Relaxed point defects in Pb2ZrTiO6 (I4mm)

Each is one defect in a periodic cell, named by the atoms that it adds and removes. Nearby atoms may have rearranged, and its site needn't be the most stable one. Unless it was free, the lattice is the bulk crystal's, which may come from another functional.

One Ti vacancy (O36Pb12Ti5Zr6, charge +3, atomic moments summing to 0.9 μB), loosely relaxed in r2SCAN:
59
Lattice="8.5179 2.8393 -4.2139 -2.8393 8.5179 -4.2139 2.8393 8.5179 4.2139" pbc="T T T"
O 4.277 9.759 -6.966
Zr 5.689 11.377 -6.803
O 5.174 11.352 -4.856
O 2.849 8.453 -4.797
O 5.606 5.744 -4.648
Pb 8.336 5.653 -4.384
Pb 5.361 8.918 -4.437
Pb 8.271 16.951 -4.404
Pb 5.538 14.292 -4.335
Pb 0.046 8.487 -4.238
Pb 3.345 11.776 -3.836
O 6.989 4.228 -2.958
O 4.183 4.25 -2.89
O 4.002 10.077 -2.762
O 6.962 10.144 -2.755
O 7.125 12.395 -2.807
O 4.117 15.812 -2.755
O 1.346 4.218 -2.675
O 6.906 15.529 -2.714
Ti 5.648 5.651 -2.565
O 7.137 6.922 -2.6
O 1.438 6.964 -2.648
O -1.537 10.148 -2.621
O 1.658 12.523 -2.576
O 4.325 7.031 -2.53
Zr 8.596 8.413 -2.476
O 1.133 9.733 -2.516
O 4.406 13.13 -2.543
Ti -0.026 5.669 -2.351
O -1.253 7.222 -2.439
Zr 2.822 8.468 -2.364
Ti -0.005 11.268 -2.352
Zr 8.543 14.289 -2.398
Ti 5.622 17.04 -2.415
Zr 2.849 2.832 -2.161
Zr 2.781 14.312 -2.166
O 6.726 11.317 -2.098
O 5.695 5.191 -0.666
O 0.041 5.702 -0.484
O 8.551 8.499 -0.492
O 0.013 11.291 -0.473
Pb 0.207 8.451 -0.389
O 2.728 8.589 -0.391
O 2.924 2.866 -0.252
O 2.747 14.337 -0.251
Pb 2.926 5.605 -0.134
Pb 5.62 14.178 -0.053
Pb 5.621 8.522 -0.035
Pb 2.806 11.277 -0.004
Pb 8.54 11.268 -0.032
O 4.133 7.069 1.377
O 4.335 9.865 1.458
O 7.163 9.971 1.47
O 1.362 7.252 1.573
O 1.377 12.901 1.624
O 1.702 4.405 1.658
O 1.569 10.027 1.663
Ti 2.78 8.492 1.792
O 2.936 8.424 3.638

One Ti vacancy (O36Pb12Ti5Zr6), loosely relaxed in HSE06:
59
Lattice="8.5179 2.8393 -4.2139 -2.8393 8.5179 -4.2139 2.8393 8.5179 4.2139" pbc="T T T"
O 4.151 10.004 -6.928
Zr 5.706 11.344 -6.812
O 5.667 11.542 -4.851
O 2.887 8.574 -4.766
O 5.779 5.793 -4.676
Pb 5.629 8.231 -4.443
Pb 0.044 8.317 -4.307
Pb 8.019 11.378 -4.262
Pb 8.402 5.7 -4.228
Pb 3.286 11.401 -4.25
Pb 5.653 13.886 -4.156
O 4.256 4.276 -2.832
O 7.03 4.322 -2.753
O 4.256 7.027 -2.778
O 7.154 12.835 -2.752
O 1.454 4.333 -2.721
O 7.016 7.049 -2.667
O -1.314 7.105 -2.663
O 1.41 7.084 -2.669
O 4.529 9.867 -2.744
O 6.84 9.889 -2.723
O -1.31 10.006 -2.665
O 4.166 12.852 -2.739
O 1.534 10.104 -2.561
O 4.248 15.781 -2.596
O 7.138 15.786 -2.616
O 1.226 12.941 -2.532
Ti -0.018 5.658 -2.372
Ti 5.634 5.668 -2.395
Ti 0.065 11.315 -2.401
Zr 8.537 14.195 -2.424
Ti 5.684 17.051 -2.38
Zr 2.804 8.496 -2.332
Zr 8.519 8.452 -2.325
Zr 2.801 14.229 -2.339
Zr 2.859 2.868 -2.154
O 5.672 10.361 -2.057
O -0.077 5.64 -0.566
O 5.548 5.665 -0.611
O 0.059 11.47 -0.545
O 2.927 8.58 -0.42
O 8.526 8.589 -0.407
O 2.89 14.378 -0.39
O 2.898 2.979 -0.269
Pb -0.059 13.968 -0.192
Pb 2.834 5.652 0.045
Pb 2.811 11.266 -0.036
Pb 8.514 11.286 -0.012
Pb 5.618 14.198 -0.031
Pb 5.668 8.472 0.056
O 1.517 12.858 1.439
O 4.21 7.238 1.521
O 1.585 10.018 1.507
O 4.307 9.988 1.468
O 7.115 9.991 1.476
O 1.414 4.248 1.606
O 1.41 7.181 1.59
Ti 2.774 8.523 1.778
O 2.862 8.61 3.604

One Ti vacancy (O36Pb12Ti5Zr6, charge -1, atomic moments summing to 0.9 μB), loosely relaxed in HSE06:
59
Lattice="8.5179 2.8393 -4.2139 -2.8393 8.5179 -4.2139 2.8393 8.5179 4.2139" pbc="T T T"
O 4.145 9.95 -7.014
Zr 5.691 11.344 -6.752
O 2.717 8.533 -4.894
O 5.699 11.242 -4.809
O 5.736 5.66 -4.554
Pb 5.79 14.313 -4.38
Pb 8.358 5.667 -4.269
Pb -0.014 8.571 -4.304
Pb 2.809 11.169 -4.325
Pb 8.403 17.05 -4.332
Pb 5.605 8.931 -4.161
Pb 7.992 11.455 -4.092
O 7.093 4.261 -2.797
O -1.355 7.016 -2.803
O 1.343 7.017 -2.817
O 4.096 9.843 -2.787
O 7.07 13.034 -2.783
O 1.47 4.339 -2.69
O 7.127 9.83 -2.702
O 1.298 9.864 -2.709
O -1.381 10.008 -2.698
O 1.681 12.538 -2.676
O 4.53 15.358 -2.661
O 7.203 15.832 -2.682
O 4.427 4.166 -2.625
O 7.193 6.918 -2.617
Zr 2.732 14.312 -2.602
O 4.32 6.99 -2.48
Ti 0.025 11.359 -2.464
Ti 5.639 17.042 -2.486
Ti 0.014 5.663 -2.396
Ti 5.649 5.696 -2.378
Zr 8.541 8.48 -2.382
Zr 2.827 2.87 -2.324
Zr 2.762 8.455 -2.327
Zr 8.511 14.301 -2.275
O 5.028 12.011 -1.277
O 0.136 5.657 -0.604
O 0.095 11.493 -0.646
O 3.044 14.012 -0.639
O 5.875 5.521 -0.52
O 5.745 11.228 -0.501
O 2.959 2.751 -0.409
O 8.613 8.337 -0.431
O 2.845 8.447 -0.382
Pb 5.478 8.766 -0.251
Pb 5.42 14.295 -0.274
Pb 2.589 11.56 -0.25
Pb 2.616 5.836 -0.127
Pb 8.504 11.496 -0.046
O 1.614 4.258 1.443
O 7.05 9.8 1.378
O 4.248 9.901 1.448
O 4.242 7.168 1.53
O 1.551 12.817 1.452
O 1.536 7.084 1.579
O 1.442 9.947 1.611
Ti 2.75 8.628 1.765
O 2.874 8.569 3.591

One Ti vacancy (O36Pb12Ti5Zr6, charge -3, atomic moments summing to 0.9 μB), loosely relaxed in HSE06:
59
Lattice="8.5179 2.8393 -4.2139 -2.8393 8.5179 -4.2139 2.8393 8.5179 4.2139" pbc="T T T"
Zr 5.597 11.374 -6.859
O 4.345 9.746 -6.72
O 2.824 8.306 -4.814
O 5.716 11.7 -4.83
O 5.651 5.768 -4.699
Pb 2.933 5.907 -4.262
Pb -0.014 8.633 -4.281
Pb 8.141 11.359 -4.283
Pb 8.39 17.001 -4.272
Pb 3.175 11.348 -4.21
Pb 5.666 8.622 -4.073
Pb 5.682 13.823 -3.853
O 7.069 4.355 -2.758
O 4.165 9.86 -2.798
O -1.399 9.988 -2.845
O 4.365 15.547 -2.755
O 7.024 15.541 -2.809
O 1.334 4.231 -2.684
O 4.275 4.335 -2.701
O 1.462 6.975 -2.678
O 4.3 7.064 -2.658
O 7.065 7.075 -2.677
O 1.317 9.912 -2.675
O 7.218 9.936 -2.728
O -1.278 7.18 -2.632
O 4.139 12.74 -2.622
O 1.304 12.78 -2.595
O 7.191 12.777 -2.623
Ti 5.695 5.617 -2.381
Ti -0.001 5.698 -2.409
Ti 0.008 11.338 -2.396
Zr 2.759 14.273 -2.377
Zr 8.677 14.262 -2.424
Ti 5.653 17.05 -2.42
Zr 2.867 2.875 -2.299
Zr 2.783 8.51 -2.284
Zr 8.554 8.49 -2.308
Pb 7.815 11.44 -0.724
O 0.067 5.6 -0.602
O 5.699 5.583 -0.59
O -0.092 11.29 -0.595
Pb 3.42 11.576 -0.486
O 2.863 2.889 -0.352
O 2.955 8.607 -0.357
O 8.593 8.646 -0.378
O 2.884 14.219 -0.436
O 5.636 11.14 -0.241
Pb -0.013 2.952 -0.049
Pb 2.799 5.653 -0.005
Pb 5.552 8.657 -0.02
O 1.435 4.178 1.503
O 1.565 7.028 1.517
O 4.219 7.162 1.471
O 1.399 12.976 1.486
O 1.451 9.843 1.644
O 4.285 9.81 1.723
O 7.12 9.796 1.686
Ti 2.793 8.566 1.809
O 2.846 8.393 3.656

One Ti vacancy (O36Pb12Ti5Zr6, charge -4), relaxed in HSE06:
59
Lattice="8.5179 2.8393 -4.2139 -2.8393 8.5179 -4.2139 2.8393 8.5179 4.2139" pbc="T T T"
O 4.305 9.758 -6.808
Zr 5.6 11.341 -6.838
O 2.823 8.357 -4.789
O 5.707 11.335 -4.831
O 5.669 5.664 -4.678
Pb 2.912 5.91 -4.271
Pb -0.021 8.636 -4.258
Pb 8.056 11.371 -4.285
Pb 8.386 16.974 -4.264
Pb 8.479 5.744 -4.229
Pb 3.311 11.353 -4.227
Pb 5.675 8.725 -4.092
Pb 5.709 14.001 -4.047
O -1.396 9.964 -2.756
O 1.36 4.255 -2.653
O 4.282 4.331 -2.67
O 1.436 6.995 -2.712
O 4.271 7.044 -2.668
O -1.288 7.13 -2.724
O 7.054 7.067 -2.685
O 4.18 9.855 -2.74
O 7.215 9.93 -2.696
O 4.129 12.749 -2.662
O 7.196 12.792 -2.672
O 4.343 15.602 -2.691
O 7.064 15.593 -2.721
O 7.096 4.365 -2.646
O 1.315 9.919 -2.63
O 1.268 12.82 -2.603
Ti 5.673 5.64 -2.371
Ti -0.003 5.673 -2.407
Ti 0.033 11.357 -2.394
Zr 2.798 14.278 -2.395
Zr 8.653 14.253 -2.414
Ti 5.648 17.053 -2.4
Zr 2.873 2.876 -2.289
Zr 2.776 8.503 -2.285
Zr 8.555 8.475 -2.321
Pb 7.813 11.479 -0.745
O 0.034 5.63 -0.599
O 5.64 5.657 -0.576
O -0.065 11.367 -0.585
Pb 3.438 11.604 -0.531
O 2.934 14.148 -0.451
O 2.945 8.545 -0.358
O 8.588 8.54 -0.389
O 2.841 2.833 -0.341
O 5.645 11.199 -0.244
Pb 2.836 5.692 0.014
Pb 5.556 8.683 -0.001
O 1.41 4.147 1.489
O 4.225 7.166 1.494
O 1.427 12.941 1.498
O 1.577 7.008 1.563
O 1.457 9.843 1.626
O 4.289 9.819 1.684
O 7.123 9.821 1.66
Ti 2.786 8.573 1.81
O 2.852 8.458 3.651

One Ti vacancy (O36Pb12Ti5Zr6, charge -2), loosely relaxed in HSE06:
59
Lattice="8.5179 2.8393 -4.2139 -2.8393 8.5179 -4.2139 2.8393 8.5179 4.2139" pbc="T T T"
Zr 5.589 11.419 -6.845
O 4.415 9.692 -6.704
O 2.842 8.252 -4.864
O 5.804 12.111 -4.894
O 5.748 5.894 -4.757
Pb 8.346 5.764 -4.355
Pb -0.1 8.61 -4.359
Pb 8.287 17.057 -4.417
Pb 8.173 11.344 -4.345
Pb 2.856 5.827 -4.219
Pb 2.84 11.417 -4.222
Pb 5.568 8.631 -4.111
Pb 5.712 13.778 -3.611
O -1.442 10.061 -2.992
O 6.959 15.437 -2.962
O 6.992 4.285 -2.885
O 4.391 15.471 -2.909
O 4.24 4.353 -2.779
O 4.092 9.924 -2.838
O 7.178 9.917 -2.789
O 1.309 4.207 -2.73
O 4.356 7.106 -2.652
O 1.26 9.849 -2.711
O 1.549 6.891 -2.603
O 7.141 6.987 -2.63
O 1.486 12.615 -2.559
O 4.19 12.76 -2.573
O 7.264 12.752 -2.566
O -1.205 7.304 -2.471
Zr 8.732 14.278 -2.478
Zr 2.814 2.862 -2.353
Ti 5.677 5.608 -2.403
Ti -0.04 5.723 -2.429
Zr 8.524 8.484 -2.397
Ti -0.045 11.31 -2.425
Ti 5.666 17.067 -2.44
Zr 2.775 8.523 -2.313
Zr 2.718 14.241 -2.345
Pb 7.849 11.365 -0.714
O 5.678 5.487 -0.625
O 0.102 5.561 -0.602
O -0.126 11.193 -0.632
Pb 3.446 11.407 -0.622
O 2.995 2.986 -0.393
O 3.004 8.719 -0.375
O 8.643 8.723 -0.447
O 2.866 14.399 -0.416
O 5.648 11.039 -0.272
Pb 2.695 5.617 -0.126
Pb 5.552 8.576 -0.061
O 4.196 7.114 1.433
O 1.346 13.077 1.444
O 1.588 4.308 1.541
O 1.517 7.138 1.453
O 7.171 9.79 1.683
O 1.582 9.948 1.708
Ti 2.797 8.545 1.791
O 4.363 9.731 1.804
O 2.874 8.303 3.677

One Ti vacancy (O36Pb12Ti5Zr6, charge +2), loosely relaxed in HSE06:
59
Lattice="8.5179 2.8393 -4.2139 -2.8393 8.5179 -4.2139 2.8393 8.5179 4.2139" pbc="T T T"
O 4.261 9.763 -6.971
Zr 5.644 11.356 -6.83
O 5.092 11.378 -4.888
O 2.791 8.453 -4.817
O 5.614 5.697 -4.652
Pb 5.442 9.017 -4.354
Pb 8.221 16.892 -4.375
Pb 8.347 5.665 -4.334
Pb 0.046 8.47 -4.185
Pb 5.63 14.159 -4.249
Pb 3.315 11.802 -3.811
O 6.994 4.239 -2.979
O 4.19 4.234 -2.899
O 7.228 12.466 -2.866
O 3.958 10.072 -2.817
O 7.061 10.146 -2.831
O 1.362 4.223 -2.681
O 6.935 15.538 -2.725
O 4.126 15.814 -2.733
Ti 5.654 5.639 -2.555
O 7.119 6.935 -2.624
O 1.418 6.975 -2.643
O 4.3 7.005 -2.56
O -1.538 10.121 -2.617
O 1.651 12.554 -2.611
Zr 8.544 8.445 -2.455
O 1.144 9.759 -2.522
O 4.378 13.123 -2.546
O -1.291 7.204 -2.424
Zr 2.809 8.46 -2.354
Ti -0.02 11.256 -2.351
Zr 8.529 14.23 -2.37
Ti 5.618 17.047 -2.39
Ti -0.059 5.662 -2.343
Zr 2.855 2.837 -2.155
O 6.683 11.349 -2.155
Zr 2.787 14.329 -2.152
O 5.698 5.158 -0.704
O 0.051 5.687 -0.504
O 8.554 8.517 -0.502
O 0.014 11.324 -0.504
O 2.77 8.59 -0.403
O 2.913 2.873 -0.26
Pb 0.189 8.445 -0.303
O 2.749 14.357 -0.249
Pb 2.885 5.601 -0.069
Pb 8.481 11.278 -0.094
Pb 5.647 8.526 -0.009
Pb 2.824 11.29 0.028
Pb 5.626 14.187 -0.006
O 4.17 7.092 1.383
O 4.357 9.875 1.449
O 1.43 7.22 1.548
O 7.154 9.971 1.451
O 1.664 4.396 1.649
O 1.614 10.027 1.643
O 1.408 12.854 1.616
Ti 2.796 8.494 1.794
O 2.933 8.45 3.622

One Ti vacancy (O36Pb12Ti5Zr6, charge +4), loosely relaxed in HSE06:
59
Lattice="8.5179 2.8393 -4.2139 -2.8393 8.5179 -4.2139 2.8393 8.5179 4.2139" pbc="T T T"
O 4.332 9.852 -6.875
Zr 5.831 11.382 -6.732
O 2.92 8.447 -4.755
O 6.227 11.141 -4.802
Pb 2.705 11.446 -4.61
O 5.826 5.736 -4.471
Pb 0.024 8.72 -4.418
Pb 5.595 8.616 -4.257
Pb 5.686 14.355 -4.261
Pb 8.473 17.034 -4.277
Pb 7.84 11.077 -3.541
O -1.184 7.127 -2.947
O 4.098 10.148 -2.892
O 1.551 6.863 -2.758
O 1.659 12.539 -2.848
O 1.234 4.144 -2.663
O 1.261 9.817 -2.717
O -1.378 10.127 -2.74
O 7.068 4.15 -2.648
O 4.324 4.3 -2.635
O 7.328 12.821 -2.622
Zr 2.652 14.314 -2.64
O 7.142 15.655 -2.636
O 7.346 6.787 -2.479
O 4.557 7.233 -2.483
O 4.42 15.413 -2.5
Ti 5.676 5.718 -2.431
Zr 2.744 8.498 -2.381
O 6.9 9.554 -2.416
Ti 0.165 11.394 -2.439
Ti 5.716 17.059 -2.383
Zr 2.83 2.887 -2.332
Ti -0.011 5.818 -2.296
Zr 8.571 8.349 -2.252
O 4.645 11.244 -2.158
Zr 8.585 14.314 -2.204
O 4.5 10.983 -0.813
O 3.04 13.681 -0.722
O 0.481 11.558 -0.609
O 5.844 5.563 -0.489
O -0.03 5.94 -0.511
O 2.973 2.793 -0.437
O 2.942 8.484 -0.443
Pb 5.562 8.67 -0.381
O 8.61 8.285 -0.306
Pb 5.4 14.274 -0.349
Pb 2.633 5.904 -0.159
Pb -0.001 2.79 -0.024
Pb 8.636 11.408 0.07
Pb 2.595 11.736 0.073
O 1.122 7.458 1.474
O 7.233 9.925 1.523
O 1.802 10.298 1.492
O 1.733 4.381 1.561
O 3.96 7.012 1.593
O 4.429 9.75 1.587
O 1.446 13.024 1.551
Ti 2.903 8.71 1.763
O 2.815 8.642 3.592

One Ti vacancy (O36Pb12Ti5Zr6, charge +1, atomic moments summing to 0.9 μB), loosely relaxed in HSE06:
59
Lattice="8.5179 2.8393 -4.2139 -2.8393 8.5179 -4.2139 2.8393 8.5179 4.2139" pbc="T T T"
O 4.175 9.941 -6.953
Zr 5.733 11.349 -6.785
O 2.717 8.456 -4.883
O 5.858 11.244 -4.809
O 5.764 5.678 -4.553
Pb 5.735 14.395 -4.42
Pb 8.362 5.681 -4.252
Pb 0.026 8.523 -4.295
Pb 2.744 11.196 -4.329
Pb 8.376 17.051 -4.335
Pb 5.578 8.86 -4.178
Pb 7.857 11.463 -3.938
O 7.087 4.253 -2.75
O -1.321 7.024 -2.816
O 1.396 7.015 -2.798
O 4.094 9.879 -2.843
O 7.053 13.023 -2.765
O 4.376 4.176 -2.689
O 1.479 4.329 -2.703
O 1.292 9.854 -2.713
O 7.138 9.866 -2.704
O -1.387 10.03 -2.701
O 1.689 12.52 -2.653
O 4.438 15.453 -2.745
O 7.163 15.792 -2.684
O 7.174 6.945 -2.585
O 4.282 6.986 -2.557
Zr 2.733 14.277 -2.527
Ti 5.633 17.041 -2.469
Ti 0.023 5.667 -2.405
Ti 5.642 5.683 -2.372
Zr 8.562 8.472 -2.397
Ti 0.023 11.348 -2.439
Zr 2.817 2.857 -2.276
Zr 2.778 8.503 -2.296
Zr 8.524 14.331 -2.266
O 5.066 11.916 -1.682
O 5.712 11.29 -0.87
O 0.141 5.684 -0.608
O 0.101 11.463 -0.622
O 3.057 14.026 -0.6
O 5.8 5.543 -0.53
O 2.971 2.795 -0.383
O 2.882 8.449 -0.355
O 8.652 8.369 -0.443
Pb 2.614 5.825 -0.15
Pb 2.554 11.521 -0.195
Pb 5.472 8.555 -0.059
Pb 5.535 14.382 -0.111
Pb 8.57 11.463 -0.004
O 7.06 9.828 1.399
O 1.62 4.272 1.477
O 4.255 9.905 1.46
O 1.558 12.805 1.479
O 1.535 7.1 1.571
O 4.267 7.175 1.558
O 1.411 9.929 1.57
Ti 2.724 8.625 1.768
O 2.832 8.574 3.607

One Ti vacancy (O36Pb12Ti5Zr6, charge +3, atomic moments summing to 0.9 μB), loosely relaxed in HSE06:
59
Lattice="8.5179 2.8393 -4.2139 -2.8393 8.5179 -4.2139 2.8393 8.5179 4.2139" pbc="T T T"
O 4.259 9.767 -6.982
Zr 5.678 11.38 -6.792
O 5.122 11.339 -4.874
O 2.853 8.448 -4.817
O 5.614 5.714 -4.659
Pb 8.34 5.649 -4.354
Pb 5.333 8.93 -4.447
Pb 8.249 16.951 -4.387
Pb 5.532 14.351 -4.32
Pb 0.024 8.484 -4.196
Pb 3.366 11.819 -3.815
O 6.992 4.227 -2.966
O 4.189 4.244 -2.87
O 3.964 10.079 -2.802
O 6.965 10.147 -2.774
O 7.131 12.364 -2.815
O 4.129 15.809 -2.753
O 1.352 4.218 -2.677
O 6.926 15.539 -2.722
Ti 5.653 5.657 -2.565
O 7.147 6.918 -2.62
O 1.435 6.968 -2.631
O 4.325 7.028 -2.562
O -1.53 10.132 -2.634
O 1.667 12.54 -2.617
Zr 8.601 8.414 -2.48
O 1.13 9.731 -2.507
O 4.4 13.142 -2.535
O -1.27 7.215 -2.449
Zr 2.823 8.467 -2.364
Zr 8.554 14.291 -2.391
Ti 5.613 17.048 -2.404
Ti -0.026 5.675 -2.34
Ti -0.006 11.261 -2.344
Zr 2.85 2.832 -2.156
O 6.699 11.305 -2.145
Zr 2.787 14.321 -2.144
O 5.71 5.19 -0.695
O 0.055 5.699 -0.499
O 8.55 8.473 -0.508
O 0.014 11.306 -0.497
Pb 0.259 8.442 -0.388
O 2.74 8.574 -0.403
O 2.923 2.862 -0.26
O 2.764 14.345 -0.243
Pb 2.946 5.595 -0.094
Pb 5.613 8.528 0.002
Pb 2.826 11.282 0.025
Pb 8.532 11.281 -0.017
Pb 5.62 14.174 -0.017
O 4.151 7.085 1.401
O 4.327 9.872 1.463
O 7.154 9.962 1.472
O 1.689 4.391 1.646
O 1.384 7.236 1.574
O 1.56 10.013 1.637
O 1.39 12.887 1.623
Ti 2.775 8.49 1.811
O 2.912 8.439 3.634

Zr in place of one Ti atom (O36Pb12Ti5Zr7), loosely relaxed in r2SCAN:
60
Lattice="8.5179 2.8393 -4.2139 -2.8393 8.5179 -4.2139 2.8393 8.5179 4.2139" pbc="T T T"
O 4.226 9.875 -6.945
Zr 5.684 11.352 -6.584
O 2.833 8.517 -4.774
O 5.649 11.241 -4.654
O 5.645 5.603 -4.625
Pb 5.698 8.531 -4.281
Pb -0.013 8.667 -4.295
Pb 2.795 11.399 -4.311
Pb 5.688 14.361 -4.304
O 4.232 12.797 -2.779
O 7.146 12.775 -2.778
O 7.027 4.263 -2.664
O -1.386 7.038 -2.709
O 1.393 7.006 -2.725
O 4.301 7.05 -2.71
O 7.091 7.007 -2.725
O 7.038 9.843 -2.683
O 1.326 9.926 -2.664
O 4.214 9.943 -2.716
O -1.4 9.981 -2.668
O 1.395 12.709 -2.741
O 7.049 15.649 -2.679
O 4.279 15.678 -2.679
O 1.345 4.27 -2.635
O 4.295 4.305 -2.625
Zr 2.828 2.844 -2.391
Ti 0.007 5.712 -2.372
Ti 5.693 5.696 -2.385
Zr 2.82 8.504 -2.402
Zr 8.55 8.511 -2.394
Ti 0.015 11.385 -2.393
Zr 5.69 11.381 -2.429
Zr 2.814 14.227 -2.378
Zr 8.537 14.216 -2.361
Ti 5.689 17.053 -2.374
O 5.672 5.747 -0.564
O 0.068 11.409 -0.569
O 0.032 5.707 -0.55
O 2.84 2.706 -0.413
O 2.752 8.403 -0.437
O 8.484 8.406 -0.431
O 5.693 11.406 -0.416
O 2.816 14.062 -0.429
Pb 2.861 5.807 -0.086
Pb 0.179 8.58 -0.101
Pb 2.829 11.516 -0.06
Pb 0.048 2.842 -0.046
Pb 5.762 8.544 -0.047
Pb 8.53 11.427 -0.018
Pb 0.04 14.222 -0.048
Pb 5.72 14.199 -0.033
O 1.464 4.187 1.504
O 4.169 7.117 1.53
O 4.252 9.841 1.536
O 1.482 9.905 1.515
O 7.159 9.893 1.522
O 1.449 7.15 1.556
O 1.462 12.833 1.551
Ti 2.857 8.553 1.842
O 2.855 8.546 3.667

Zr in place of one Ti atom (O36Pb12Ti5Zr7, charge +2), loosely relaxed in r2SCAN:
60
Lattice="8.5179 2.8393 -4.2139 -2.8393 8.5179 -4.2139 2.8393 8.5179 4.2139" pbc="T T T"
O 4.19 9.922 -7.04
Zr 5.691 11.354 -6.658
O 2.935 8.661 -4.712
O 5.366 11.132 -4.719
O 5.748 5.763 -4.634
Pb 5.82 8.314 -4.41
Pb 2.719 11.615 -4.357
Pb 5.719 14.548 -4.337
Pb -0.003 8.557 -4.201
O 1.414 4.256 -2.778
O 4.261 4.26 -2.801
O 7.09 9.886 -2.812
Zr 5.783 11.453 -2.807
O 7.007 4.252 -2.735
O 1.432 7.048 -2.685
O 7.085 6.998 -2.665
O 4.302 7.059 -2.739
O 4.188 12.76 -2.731
O -1.342 7.075 -2.645
O -1.391 9.982 -2.633
O 1.353 9.952 -2.583
O 1.361 12.772 -2.631
O 7.13 12.848 -2.631
O 4.348 15.683 -2.603
O 7.091 15.736 -2.648
Ti 0.025 5.671 -2.398
Ti 5.664 5.668 -2.432
Zr 2.83 8.511 -2.405
Zr 8.548 8.538 -2.418
Zr 8.567 14.239 -2.389
Ti 0.001 11.389 -2.336
Zr 2.853 14.24 -2.303
Ti 5.705 17.114 -2.327
Zr 2.821 2.825 -2.244
O 4.344 10.009 -2.098
O 5.043 10.686 -0.962
O 0.058 5.603 -0.568
O 5.597 5.606 -0.597
O -0.002 11.429 -0.504
O 2.755 8.419 -0.426
O 8.499 8.414 -0.441
O 2.857 14.208 -0.366
O 2.898 2.834 -0.338
Pb 0.335 8.544 -0.134
Pb 8.592 11.36 -0.064
Pb 2.783 11.458 -0.081
Pb 0.013 14.215 -0.089
Pb 0.003 2.857 -0.017
Pb 2.891 5.772 -0.02
Pb 5.753 8.451 -0.034
Pb 5.684 14.245 -0.033
O 4.21 7.143 1.541
O 1.497 9.905 1.529
O 7.122 9.926 1.457
O 1.446 4.182 1.567
O 1.481 7.151 1.568
O 4.259 9.871 1.581
O 1.474 12.884 1.558
Ti 2.899 8.554 1.867
O 2.861 8.518 3.697

Zr in place of one Ti atom (O36Pb12Ti5Zr7), relaxed in HSE06:
60
Lattice="8.5179 2.8393 -4.2139 -2.8393 8.5179 -4.2139 2.8393 8.5179 4.2139" pbc="T T T"
O 4.228 9.878 -6.942
Zr 5.684 11.351 -6.578
O 2.829 8.511 -4.794
O 5.658 11.248 -4.656
O 5.654 5.608 -4.638
Pb 5.7 8.53 -4.26
Pb -0.016 8.676 -4.279
Pb 2.783 11.401 -4.285
Pb 5.687 14.373 -4.283
Pb 2.878 5.682 -4.222
O 4.233 12.796 -2.777
O 7.149 12.771 -2.777
O 7.03 4.259 -2.667
O -1.39 7.04 -2.711
O 1.391 7.006 -2.727
O 4.298 7.046 -2.717
O 7.095 7.006 -2.729
O 7.044 9.842 -2.692
O 1.329 9.924 -2.675
O 4.213 9.936 -2.716
O -1.399 9.976 -2.674
O 1.395 12.712 -2.746
O 7.049 15.645 -2.682
O 4.278 15.677 -2.685
O 1.347 4.27 -2.641
O 4.297 4.304 -2.63
Zr 2.829 2.843 -2.395
Ti 0.004 5.713 -2.371
Ti 5.694 5.697 -2.38
Zr 2.818 8.499 -2.396
Zr 8.551 8.507 -2.389
Ti 0.014 11.386 -2.394
Zr 5.688 11.377 -2.429
Zr 2.817 14.225 -2.374
Zr 8.537 14.214 -2.359
Ti 5.69 17.057 -2.371
O 0.022 5.7 -0.572
O 5.67 5.741 -0.583
O 0.06 11.403 -0.595
O 2.844 2.711 -0.431
O 2.763 8.408 -0.448
O 8.494 8.409 -0.444
O 5.689 11.39 -0.421
O 2.819 14.07 -0.442
Pb 2.859 5.814 -0.065
Pb 0.18 8.582 -0.077
Pb 0.047 2.847 -0.026
Pb 5.756 8.555 -0.022
Pb 8.528 11.438 0.004
Pb 2.834 11.522 -0.037
Pb 0.036 14.229 -0.026
O 1.465 4.187 1.492
O 1.449 7.145 1.548
O 4.172 7.113 1.524
O 4.251 9.842 1.537
O 1.482 9.903 1.503
O 7.159 9.893 1.517
O 1.46 12.828 1.539
Ti 2.858 8.552 1.849
O 2.848 8.537 3.649

Zr in place of one Ti atom (O36Pb12Ti5Zr7, charge +2), loosely relaxed in HSE06:
60
Lattice="8.5179 2.8393 -4.2139 -2.8393 8.5179 -4.2139 2.8393 8.5179 4.2139" pbc="T T T"
O 4.19 9.923 -7.029
Zr 5.691 11.355 -6.66
O 2.931 8.654 -4.729
O 5.396 11.15 -4.726
O 5.744 5.766 -4.644
Pb 5.828 8.303 -4.389
Pb 2.709 11.627 -4.344
Pb 5.719 14.572 -4.321
Pb 2.845 5.728 -4.221
Pb -0.002 8.564 -4.184
O 1.412 4.252 -2.769
O 4.258 4.259 -2.796
O 7.098 9.886 -2.819
Zr 5.779 11.451 -2.812
O 4.186 12.767 -2.751
O 7.009 4.25 -2.737
O 1.43 7.044 -2.69
O 7.086 7 -2.677
O -1.349 7.074 -2.655
O 4.3 7.061 -2.741
O 7.089 15.737 -2.655
O 1.352 9.945 -2.591
O -1.395 9.978 -2.642
O 1.366 12.767 -2.639
O 7.126 12.847 -2.628
O 4.339 15.686 -2.614
Ti 0.019 5.672 -2.395
Ti 5.666 5.67 -2.436
Zr 2.823 8.504 -2.392
Zr 8.549 8.537 -2.419
Zr 8.564 14.237 -2.382
Ti 0.001 11.388 -2.33
Zr 2.853 14.237 -2.3
Ti 5.701 17.113 -2.317
Zr 2.82 2.822 -2.24
O 4.34 10.006 -2.111
O 5.027 10.674 -0.997
O 0.056 5.608 -0.588
O 5.603 5.61 -0.624
O 8.501 8.414 -0.457
O 0.004 11.425 -0.522
O 2.747 8.408 -0.434
O 2.855 14.199 -0.376
O 2.898 2.832 -0.348
Pb 0.353 8.545 -0.111
Pb 2.791 11.459 -0.065
Pb 0.008 14.22 -0.064
Pb 0.009 2.859 0.003
Pb 2.894 5.774 -0.002
Pb 5.75 8.468 -0.013
Pb 8.59 11.364 -0.037
O 4.213 7.139 1.54
O 1.498 9.907 1.525
O 7.124 9.93 1.461
O 1.448 4.184 1.56
O 1.487 7.144 1.562
O 4.259 9.87 1.588
O 1.474 12.876 1.551
Ti 2.902 8.556 1.879
O 2.863 8.513 3.685
